Relaxed crystal structures

CaMn2P2 (I4/mmm), relaxed in r2SCAN:
{"group": "I4/mmm", "cell": {"a": 3.898, "c": 12.034}, "sites": [["Ca", "2a", 0, 0, 0], ["Mn", "4d", 0, 0.5, 0.25], ["P", "4e", 0, 0, 0.3664]]}
